Relaxed structures from a DFT study of the reaction SiH2Cl2(g) → SiHCl2* + H* (dissociative adsorption; SiHCl2 goes to the Ge atom and H to the Si atom) at two bonded surface atoms (bare Si and bare Ge) on otherwise H-covered Si(110)

They can include metastable forms and reference structures, such as a clean host or a free molecule. Learned potentials proposed many of the starting structures, and made any amorphous part.

A slab (Cl2GeH24Si60), relaxed in r2SCAN+rVV10 with the first 24 atoms held:
87
Lattice="11.5311 0 0 0 10.8716 0 0 0 27.5" pbc="T T F"
H 0 0.499 6
H 3.844 0.499 6
H 7.687 0.499 6
H 1.922 3.578 6
H 5.766 3.578 6
H 9.609 3.578 6
H 0 5.934 6
H 3.844 5.934 6
H 7.687 5.934 6
H 1.922 9.014 6
H 5.766 9.014 6
H 9.609 9.014 6
Si 0 1.359 7.217
Si 3.844 1.359 7.217
Si 7.687 1.359 7.217
Si 1.922 2.718 7.217
Si 5.766 2.718 7.217
Si 9.609 2.718 7.217
Si 0 6.795 7.217
Si 3.844 6.795 7.217
Si 7.687 6.795 7.217
Si 1.922 8.154 7.217
Si 5.766 8.154 7.217
Si 9.609 8.154 7.217
Si 3.842 0.003 9.139
Si 1.924 4.072 9.13
Si 5.765 4.085 9.123
Si 9.613 4.079 9.131
Si 0.007 5.438 9.134
Si 3.839 5.436 9.128
Si 7.69 5.435 9.129
Si 1.922 9.515 9.131
Si 5.76 9.513 9.131
Si 9.608 9.512 9.129
Si -0.001 10.87 9.13
Si 7.685 10.866 9.122
Si 0.004 1.355 11.049
Si 7.687 1.356 11.035
Si 1.926 2.714 11.049
Si 5.758 2.706 11.029
Si 9.612 2.712 11.044
Si 3.834 6.802 11.041
Si 7.679 6.794 11.047
Si 9.61 8.145 11.043
Si 3.842 1.344 11.078
Si 0.007 6.799 11.055
Si 1.926 8.177 11.066
Si 5.757 8.154 11.051
Si 5.743 4.1 12.946
Si 7.695 10.834 12.927
Si 0.007 0.009 12.978
Si 1.908 4.055 12.976
Si 9.604 4.071 12.961
Si -0.001 5.43 12.968
Si 3.811 5.438 12.953
Si 7.689 5.429 12.964
Si 1.954 9.549 12.993
Si 5.756 9.504 12.978
Si 9.632 9.503 12.958
Si 3.886 0.061 13.058
Si 5.586 2.4 14.541
Si 7.656 1.345 14.829
Si 11.516 1.39 14.88
Si 1.945 2.682 14.875
Si 9.571 2.706 14.87
Si 0.005 6.802 14.875
Si 3.837 6.8 14.866
Si 7.696 6.796 14.87
Si 5.77 8.13 14.891
Si 9.614 8.142 14.871
Si 1.922 8.154 14.885
Ge 3.758 1.107 15.314
H 7.593 0.462 16.029
H 11.507 0.506 16.088
H 1.85 3.604 16.054
H 9.528 3.571 16.089
H 5.863 3.811 16.088
H 0.007 5.936 16.094
H 3.816 5.898 16.062
H 7.726 5.908 16.072
H 1.92 8.996 16.119
H 5.771 8.991 16.112
H 9.602 9.017 16.084
Si 5.409 3.735 17.53
H 3.968 3.453 17.598
Cl 6.481 2.253 18.41
Cl 5.831 5.516 18.418

A slab (Cl2GeH24Si60), relaxed in r2SCAN+rVV10 with the first 24 atoms held:
87
Lattice="11.5311 0 0 0 10.8716 0 0 0 27.5" pbc="T T F"
H 0 0.499 6
H 3.844 0.499 6
H 7.687 0.499 6
H 1.922 3.578 6
H 5.766 3.578 6
H 9.609 3.578 6
H 0 5.934 6
H 3.844 5.934 6
H 7.687 5.934 6
H 1.922 9.014 6
H 5.766 9.014 6
H 9.609 9.014 6
Si 0 1.359 7.217
Si 3.844 1.359 7.217
Si 7.687 1.359 7.217
Si 1.922 2.718 7.217
Si 5.766 2.718 7.217
Si 9.609 2.718 7.217
Si 0 6.795 7.217
Si 3.844 6.795 7.217
Si 7.687 6.795 7.217
Si 1.922 8.154 7.217
Si 5.766 8.154 7.217
Si 9.609 8.154 7.217
Si 3.842 0.002 9.137
Si 1.924 4.073 9.131
Si 5.766 4.085 9.122
Si 9.614 4.08 9.129
Si 0.007 5.439 9.134
Si 3.84 5.437 9.129
Si 7.69 5.435 9.129
Si 1.922 9.515 9.131
Si 5.761 9.513 9.131
Si 9.608 9.512 9.13
Si -0.001 10.869 9.129
Si 7.685 10.867 9.125
Si 0.005 1.353 11.048
Si 7.687 1.355 11.042
Si 1.926 2.713 11.049
Si 5.757 2.705 11.027
Si 9.613 2.711 11.039
Si 3.836 6.802 11.044
Si 7.68 6.794 11.048
Si 9.609 8.146 11.045
Si 3.843 1.343 11.075
Si 0.008 6.801 11.056
Si 1.928 8.177 11.064
Si 5.759 8.155 11.053
Si 5.74 4.094 12.946
Si 7.696 10.842 12.944
Si 0.009 0.006 12.976
Si 1.91 4.049 12.978
Si 9.608 4.071 12.953
Si 0.003 5.428 12.966
Si 3.81 5.435 12.955
Si 7.688 5.422 12.961
Si 1.956 9.55 12.99
Si 5.758 9.509 12.978
Si 9.631 9.504 12.961
Si 3.888 0.064 13.057
Si 5.576 2.397 14.544
Si 7.656 1.366 14.847
Si 11.519 1.386 14.876
Si 1.949 2.677 14.879
Si 9.584 2.712 14.862
Si 0.007 6.798 14.874
Si 3.835 6.802 14.867
Si 7.697 6.794 14.863
Si 5.77 8.13 14.888
Si 9.618 8.14 14.872
Si 1.921 8.156 14.883
Ge 3.759 1.099 15.323
H 7.592 0.496 16.059
H 11.5 0.503 16.084
H 1.845 3.601 16.052
H 9.572 3.595 16.067
H 5.734 3.86 16.068
H 0.011 5.935 16.094
H 3.812 5.908 16.071
H 7.729 5.907 16.072
H 1.918 8.997 16.118
H 5.779 8.986 16.113
H 9.601 9.011 16.087
Si 5.753 4.179 17.545
H 5.813 5.629 17.784
Cl 7.394 3.267 18.319
Cl 4.058 3.412 18.35

A slab (Cl2GeH24Si60), relaxed in r2SCAN+rVV10 with the first 24 atoms held:
87
Lattice="11.5311 0 0 0 10.8716 0 0 0 27.5" pbc="T T F"
H 0 0.499 6
H 3.844 0.499 6
H 7.687 0.499 6
H 1.922 3.578 6
H 5.766 3.578 6
H 9.609 3.578 6
H 0 5.934 6
H 3.844 5.934 6
H 7.687 5.934 6
H 1.922 9.014 6
H 5.766 9.014 6
H 9.609 9.014 6
Si 0 1.359 7.217
Si 3.844 1.359 7.217
Si 7.687 1.359 7.217
Si 1.922 2.718 7.217
Si 5.766 2.718 7.217
Si 9.609 2.718 7.217
Si 0 6.795 7.217
Si 3.844 6.795 7.217
Si 7.687 6.795 7.217
Si 1.922 8.154 7.217
Si 5.766 8.154 7.217
Si 9.609 8.154 7.217
Si 3.842 0.003 9.136
Si 1.924 4.073 9.13
Si 5.766 4.085 9.127
Si 9.614 4.08 9.13
Si 0.008 5.437 9.132
Si 3.839 5.436 9.13
Si 7.69 5.435 9.13
Si 1.921 9.515 9.131
Si 5.76 9.513 9.13
Si 9.608 9.511 9.129
Si 7.684 10.868 9.123
Si 11.53 10.87 9.13
Si 0.005 1.358 11.047
Si 7.688 1.358 11.038
Si 1.926 2.718 11.05
Si 5.758 2.71 11.04
Si 9.612 2.715 11.044
Si 3.833 6.797 11.047
Si 5.757 8.149 11.046
Si 9.611 8.138 11.039
Si 3.843 1.35 11.07
Si 0.008 6.795 11.053
Si 7.678 6.79 11.051
Si 1.926 8.175 11.064
Si 9.643 9.499 12.949
Si 7.705 10.822 12.919
Si 0.012 0.011 12.974
Si 3.891 0.057 13.037
Si 1.908 4.055 12.981
Si 5.736 4.101 12.973
Si 9.602 4.074 12.961
Si 0 5.43 12.97
Si 3.808 5.443 12.969
Si 7.687 5.429 12.976
Si 1.955 9.548 12.988
Si 5.761 9.504 12.965
Si 5.564 2.355 14.516
Si 7.646 1.337 14.811
Si 11.505 1.389 14.878
Si 1.936 2.68 14.879
Si 9.559 2.703 14.863
Si 0.009 6.806 14.874
Si 3.84 6.809 14.882
Si 7.698 6.814 14.872
Si 5.769 8.144 14.882
Si 1.926 8.161 14.886
Si 9.622 8.151 14.867
Ge 3.737 1.09 15.294
H 7.583 0.477 16.034
H 11.493 0.503 16.084
H 1.859 3.595 16.062
H 9.517 3.563 16.085
H 0.01 5.941 16.094
H 3.837 5.922 16.086
H 7.727 5.95 16.091
H 1.91 9.01 16.116
H 5.777 9.015 16.097
H 9.612 9.032 16.075
Cl 6.11 3.842 17.187
H 5.724 1.081 17.92
Si 5.445 2.4 18.506
Cl 3.447 2.624 18.806
H 6.148 2.645 19.776
